Relaxed surfaces of LuCo2 (P63/mmc)

Miller indices refer to the conventional cell with roughly a = 5.0 Å, c = 8.2 Å. A slab's termination, or an adsorbate's site, needn't be the most stable one. Unless it was free, the lattice is the bulk crystal's, which may come from another functional.

A (10-10) slab (16 Co and 8 Lu atoms, net moment 22.5 μB), relaxed in r2SCAN:
24
Lattice="4.9483 0 0 0 8.3604 0 0 0 22.3822" pbc="T T F"
Lu 0 4.555 7.444
Lu 0 7.986 7.444
Co 2.474 6.27 7.84
Co 1.272 2.09 8.39
Co 3.676 2.09 8.39
Co 2.474 0.017 8.92
Co 2.474 4.163 8.92
Co 1.178 6.27 9.73
Co 3.77 6.27 9.73
Lu 0 0.522 10.443
Lu 0 3.658 10.443
Co 2.474 2.09 10.539
Co 0 6.27 11.843
Lu 2.474 4.702 11.939
Lu 2.474 7.838 11.939
Co 1.296 2.09 12.652
Co 3.652 2.09 12.652
Co 0 4.197 13.462
Co 0 8.344 13.462
Co 1.202 6.27 13.992
Co 3.746 6.27 13.992
Co 0 2.09 14.542
Lu 2.474 0.375 14.939
Lu 2.474 3.806 14.939
